Relaxed structures from a DFT study of Si2H6 adsorbed on Mo(110) precovered with 10.7 Si per nm²

They can include metastable forms and reference structures, such as a clean host or a free molecule. Learned potentials proposed many of the starting structures, and made any amorphous part.

A slab (H6Mo64Si14), relaxed in rev-vdW-DF2 with the first 32 atoms held:
84
Lattice="10.9074 0 0 -3.6358 10.2836 0 0 0 27.5" pbc="T T F"
Mo 0 0 6
Mo 2.727 0 6
Mo 5.454 0 6
Mo 8.181 0 6
Mo -0.909 2.571 6
Mo 1.818 2.571 6
Mo 4.545 2.571 6
Mo 7.272 2.571 6
Mo -1.818 5.142 6
Mo 0.909 5.142 6
Mo 3.636 5.142 6
Mo 6.363 5.142 6
Mo -2.727 7.713 6
Mo 0 7.713 6
Mo 2.727 7.713 6
Mo 5.454 7.713 6
Mo 0.909 1.285 8.226
Mo 3.636 1.285 8.226
Mo 6.363 1.285 8.226
Mo 9.089 1.285 8.226
Mo 0 3.856 8.226
Mo 2.727 3.856 8.226
Mo 5.454 3.856 8.226
Mo 8.181 3.856 8.226
Mo -0.909 6.427 8.226
Mo 1.818 6.427 8.226
Mo 4.545 6.427 8.226
Mo 7.272 6.427 8.226
Mo -1.818 8.998 8.226
Mo 0.909 8.998 8.226
Mo 3.636 8.998 8.226
Mo 6.363 8.998 8.226
Mo 2.732 0.006 10.435
Mo 8.185 0.006 10.436
Mo 4.541 2.565 10.439
Mo 9.994 2.565 10.438
Mo 0.914 5.147 10.438
Mo 6.367 5.147 10.438
Mo 2.723 7.706 10.436
Mo 8.177 7.706 10.435
Mo 1.815 2.573 10.454
Mo 7.269 2.573 10.455
Mo -1.812 5.138 10.488
Mo 3.642 5.137 10.489
Mo -0.002 7.713 10.451
Mo 5.452 7.714 10.452
Mo -3.631 10.28 10.485
Mo 1.823 10.28 10.486
Mo 3.592 1.312 12.616
Mo 9.047 1.311 12.614
Mo 0.057 3.818 12.578
Mo 5.51 3.816 12.581
Mo 1.779 6.458 12.616
Mo 7.233 6.46 12.614
Mo -1.763 8.96 12.569
Mo 3.691 8.959 12.572
Mo 0.904 1.279 12.744
Mo 6.357 1.279 12.746
Mo 2.732 3.861 12.746
Mo 8.185 3.862 12.747
Mo -0.91 6.424 12.742
Mo 4.543 6.422 12.744
Mo 0.912 9.001 12.74
Mo 6.366 9.003 12.741
Si 7.97 0 14.609
Si 4.477 2.753 14.61
Si 9.93 2.752 14.599
Si 0.707 5.15 14.608
Si 6.164 5.149 14.606
Si -2.8 7.92 14.608
Si 2.655 7.914 14.61
Si -1.122 10.282 14.609
Si 4.923 0.359 14.843
Si 10.378 0.363 14.843
Si 3.111 5.519 14.846
Si 8.566 5.53 14.841
H 7.316 2.492 16.188
Si 7.366 2.61 17.68
H -0.742 4.162 17.798
H -0.483 1.767 18.111
H 6.499 3.757 18.089
H 6.806 1.352 18.262
Si 9.566 2.947 18.43
H 9.553 3.141 19.913

A slab (H6Mo64Si14), relaxed in rev-vdW-DF2 with the first 32 atoms held:
84
Lattice="10.9074 0 0 -3.6358 10.2836 0 0 0 27.5" pbc="T T F"
Mo 0 0 6
Mo 2.727 0 6
Mo 5.454 0 6
Mo 8.181 0 6
Mo -0.909 2.571 6
Mo 1.818 2.571 6
Mo 4.545 2.571 6
Mo 7.272 2.571 6
Mo -1.818 5.142 6
Mo 0.909 5.142 6
Mo 3.636 5.142 6
Mo 6.363 5.142 6
Mo -2.727 7.713 6
Mo 0 7.713 6
Mo 2.727 7.713 6
Mo 5.454 7.713 6
Mo 0.909 1.285 8.226
Mo 3.636 1.285 8.226
Mo 6.363 1.285 8.226
Mo 9.089 1.285 8.226
Mo 0 3.856 8.226
Mo 2.727 3.856 8.226
Mo 5.454 3.856 8.226
Mo 8.181 3.856 8.226
Mo -0.909 6.427 8.226
Mo 1.818 6.427 8.226
Mo 4.545 6.427 8.226
Mo 7.272 6.427 8.226
Mo -1.818 8.998 8.226
Mo 0.909 8.998 8.226
Mo 3.636 8.998 8.226
Mo 6.363 8.998 8.226
Mo 2.732 0.007 10.437
Mo 8.185 0.006 10.434
Mo 4.541 2.564 10.437
Mo 9.995 2.565 10.439
Mo 0.913 5.147 10.439
Mo 6.368 5.147 10.436
Mo 2.722 7.707 10.434
Mo 5.452 7.714 10.45
Mo 8.178 7.706 10.436
Mo 1.815 2.573 10.455
Mo 7.27 2.573 10.454
Mo -1.812 5.137 10.49
Mo 3.642 5.138 10.486
Mo -0.003 7.713 10.454
Mo -3.63 10.279 10.487
Mo 1.822 10.281 10.486
Mo 3.594 1.315 12.618
Mo 9.045 1.31 12.613
Mo 0.055 3.816 12.584
Mo 5.51 3.817 12.575
Mo 1.781 6.461 12.613
Mo 7.23 6.457 12.615
Mo -1.762 8.958 12.575
Mo 3.69 8.96 12.568
Mo 0.903 1.278 12.747
Mo 6.358 1.279 12.744
Mo 2.731 3.864 12.745
Mo 8.184 3.859 12.748
Mo -0.91 6.423 12.747
Mo 4.543 6.424 12.738
Mo 0.913 9.005 12.745
Mo 6.365 9.001 12.738
Si 2.516 0.004 14.61
Si 9.931 2.742 14.606
Si 4.473 2.768 14.608
Si 0.728 5.149 14.6
Si 6.146 5.148 14.61
Si 2.659 7.914 14.609
Si 8.105 7.915 14.61
Si 4.331 10.28 14.608
Si 4.921 0.377 14.849
Si 10.377 0.351 14.84
Si 3.133 5.523 14.84
Si 8.551 5.522 14.841
H 1.885 2.559 16.177
Si 1.71 2.55 17.664
H -0.782 4.555 17.752
H 0.956 1.313 18.036
H 1.33 5.7 18.113
H 3.068 2.493 18.288
Si 0.558 4.456 18.408
H 0.357 4.359 19.887

A slab (H6Mo64Si14), relaxed in rev-vdW-DF2 with the first 32 atoms held:
84
Lattice="10.9074 0 0 -3.6358 10.2836 0 0 0 27.5" pbc="T T F"
Mo 0 0 6
Mo 2.727 0 6
Mo 5.454 0 6
Mo 8.181 0 6
Mo -0.909 2.571 6
Mo 1.818 2.571 6
Mo 4.545 2.571 6
Mo 7.272 2.571 6
Mo -1.818 5.142 6
Mo 0.909 5.142 6
Mo 3.636 5.142 6
Mo 6.363 5.142 6
Mo -2.727 7.713 6
Mo 0 7.713 6
Mo 2.727 7.713 6
Mo 5.454 7.713 6
Mo 0.909 1.285 8.226
Mo 3.636 1.285 8.226
Mo 6.363 1.285 8.226
Mo 9.089 1.285 8.226
Mo 0 3.856 8.226
Mo 2.727 3.856 8.226
Mo 5.454 3.856 8.226
Mo 8.181 3.856 8.226
Mo -0.909 6.427 8.226
Mo 1.818 6.427 8.226
Mo 4.545 6.427 8.226
Mo 7.272 6.427 8.226
Mo -1.818 8.998 8.226
Mo 0.909 8.998 8.226
Mo 3.636 8.998 8.226
Mo 6.363 8.998 8.226
Mo 2.732 0.006 10.437
Mo 8.185 0.005 10.438
Mo 4.541 2.565 10.436
Mo 9.994 2.564 10.435
Mo 0.914 5.148 10.435
Mo 6.367 5.148 10.437
Mo 2.723 7.706 10.438
Mo 8.176 7.706 10.437
Mo 1.816 2.572 10.452
Mo 7.269 2.572 10.452
Mo -1.813 5.139 10.486
Mo 3.641 5.138 10.487
Mo -0.002 7.714 10.454
Mo 5.451 7.715 10.455
Mo -3.63 10.28 10.488
Mo 1.824 10.279 10.489
Mo 3.596 1.315 12.616
Mo 9.05 1.318 12.613
Mo 0.055 3.818 12.57
Mo 5.509 3.817 12.574
Mo 1.775 6.454 12.615
Mo 7.23 6.455 12.615
Mo -1.761 8.96 12.575
Mo 3.692 8.958 12.581
Mo 0.907 1.282 12.742
Mo 6.36 1.28 12.745
Mo 2.729 3.86 12.74
Mo 8.184 3.862 12.742
Mo -0.914 6.42 12.745
Mo 4.539 6.42 12.746
Mo 0.914 9.002 12.746
Mo 6.366 9.005 12.746
Si 2.521 0.005 14.608
Si 7.983 0.005 14.606
Si -0.981 2.774 14.608
Si 4.471 2.771 14.61
Si 0.699 5.139 14.608
Si 6.152 5.145 14.609
Si 2.661 7.894 14.61
Si 8.112 7.901 14.601
Si 4.926 0.376 14.846
Si 10.385 0.383 14.84
Si 3.108 5.5 14.843
Si 8.559 5.509 14.845
H 5.503 7.652 16.195
Si 5.522 7.737 17.69
H -2.697 9.466 17.901
H -2.283 7.084 18.133
H 4.576 8.816 18.113
H 5.035 6.431 18.233
Si 7.686 8.193 18.482
H 7.644 8.333 19.97

A slab (H6Mo64Si14), relaxed in rev-vdW-DF2 with the first 32 atoms held:
84
Lattice="10.9074 0 0 -3.6358 10.2836 0 0 0 27.5" pbc="T T F"
Mo 0 0 6
Mo 2.727 0 6
Mo 5.454 0 6
Mo 8.181 0 6
Mo -0.909 2.571 6
Mo 1.818 2.571 6
Mo 4.545 2.571 6
Mo 7.272 2.571 6
Mo -1.818 5.142 6
Mo 0.909 5.142 6
Mo 3.636 5.142 6
Mo 6.363 5.142 6
Mo -2.727 7.713 6
Mo 0 7.713 6
Mo 2.727 7.713 6
Mo 5.454 7.713 6
Mo 0.909 1.285 8.226
Mo 3.636 1.285 8.226
Mo 6.363 1.285 8.226
Mo 9.089 1.285 8.226
Mo 0 3.856 8.226
Mo 2.727 3.856 8.226
Mo 5.454 3.856 8.226
Mo 8.181 3.856 8.226
Mo -0.909 6.427 8.226
Mo 1.818 6.427 8.226
Mo 4.545 6.427 8.226
Mo 7.272 6.427 8.226
Mo -1.818 8.998 8.226
Mo 0.909 8.998 8.226
Mo 3.636 8.998 8.226
Mo 6.363 8.998 8.226
Mo 2.732 0.006 10.438
Mo 8.185 0.005 10.438
Mo 4.541 2.564 10.435
Mo 9.995 2.564 10.435
Mo 0.914 5.148 10.435
Mo 6.367 5.148 10.436
Mo 2.723 7.707 10.439
Mo 8.177 7.707 10.438
Mo 1.816 2.572 10.451
Mo 7.269 2.572 10.452
Mo -1.813 5.139 10.485
Mo 3.64 5.138 10.486
Mo -0.002 7.715 10.454
Mo 5.451 7.715 10.455
Mo -3.63 10.28 10.488
Mo 1.824 10.279 10.489
Mo 3.597 1.316 12.616
Mo 9.051 1.318 12.614
Mo 0.055 3.818 12.569
Mo 5.508 3.817 12.571
Mo 1.774 6.454 12.616
Mo 7.229 6.453 12.614
Mo -1.761 8.96 12.578
Mo 3.692 8.958 12.582
Mo 0.908 1.282 12.742
Mo 6.361 1.281 12.744
Mo 2.73 3.86 12.74
Mo 8.184 3.861 12.741
Mo -0.914 6.42 12.744
Mo 4.539 6.42 12.746
Mo 0.914 9.002 12.747
Mo 6.367 9.004 12.747
Si 2.526 0.008 14.608
Si 7.982 0.008 14.606
Si -0.983 2.779 14.608
Si 4.473 2.773 14.61
Si 0.696 5.14 14.609
Si 6.152 5.142 14.609
Si 2.659 7.895 14.61
Si 8.112 7.893 14.599
Si 4.93 0.378 14.846
Si 10.383 0.389 14.84
Si 3.106 5.5 14.843
Si 8.559 5.504 14.844
H 5.498 7.637 16.188
Si 5.544 7.757 17.68
H -2.603 9.378 17.792
H -2.285 6.992 18.115
H 4.649 8.883 18.088
H 5.016 6.486 18.263
Si 7.735 8.151 18.43
H 7.717 8.351 19.911

A slab (H6Mo64Si14), relaxed in rev-vdW-DF2 with the first 32 atoms held:
84
Lattice="10.9074 0 0 -3.6358 10.2836 0 0 0 27.5" pbc="T T F"
Mo 0 0 6
Mo 2.727 0 6
Mo 5.454 0 6
Mo 8.181 0 6
Mo -0.909 2.571 6
Mo 1.818 2.571 6
Mo 4.545 2.571 6
Mo 7.272 2.571 6
Mo -1.818 5.142 6
Mo 0.909 5.142 6
Mo 3.636 5.142 6
Mo 6.363 5.142 6
Mo -2.727 7.713 6
Mo 0 7.713 6
Mo 2.727 7.713 6
Mo 5.454 7.713 6
Mo 0.909 1.285 8.226
Mo 3.636 1.285 8.226
Mo 6.363 1.285 8.226
Mo 9.089 1.285 8.226
Mo 0 3.856 8.226
Mo 2.727 3.856 8.226
Mo 5.454 3.856 8.226
Mo 8.181 3.856 8.226
Mo -0.909 6.427 8.226
Mo 1.818 6.427 8.226
Mo 4.545 6.427 8.226
Mo 7.272 6.427 8.226
Mo -1.818 8.998 8.226
Mo 0.909 8.998 8.226
Mo 3.636 8.998 8.226
Mo 6.363 8.998 8.226
Mo 2.731 0.006 10.438
Mo 8.186 0.006 10.436
Mo 4.54 2.564 10.435
Mo 9.995 2.564 10.438
Mo 0.913 5.148 10.438
Mo 6.368 5.148 10.435
Mo 2.722 7.707 10.436
Mo 8.177 7.707 10.438
Mo 1.815 2.573 10.454
Mo 7.27 2.572 10.452
Mo -1.812 5.138 10.488
Mo 3.641 5.138 10.485
Mo -0.003 7.714 10.455
Mo 5.452 7.714 10.452
Mo -3.629 10.279 10.489
Mo 1.823 10.281 10.486
Mo 3.596 1.317 12.616
Mo 9.048 1.312 12.616
Mo 0.055 3.816 12.578
Mo 5.508 3.817 12.569
Mo 1.779 6.459 12.614
Mo 7.228 6.453 12.614
Mo -1.761 8.959 12.581
Mo 3.692 8.96 12.572
Mo 0.907 1.279 12.746
Mo 6.361 1.282 12.74
Mo 2.732 3.863 12.744
Mo 8.183 3.859 12.742
Mo -0.913 6.422 12.747
Mo 4.541 6.422 12.741
Mo 0.913 9.006 12.746
Mo 6.367 9.002 12.744
Si 2.532 0.003 14.61
Si 7.967 0 14.61
Si 4.475 2.772 14.609
Si 9.924 2.758 14.608
Si 0.716 5.146 14.599
Si 6.142 5.143 14.608
Si 2.656 7.911 14.609
Si 8.107 7.898 14.606
Si 4.939 0.38 14.843
Si 10.377 0.368 14.846
Si 3.117 5.521 14.844
Si 8.549 5.507 14.84
H 0.091 7.698 16.19
Si -0.01 7.609 17.681
H -0.617 4.466 17.783
H 1.738 4.962 18.113
H -1.371 8.077 18.089
H 1.011 8.53 18.27
Si 0.348 5.411 18.425
H 0.15 5.357 19.906
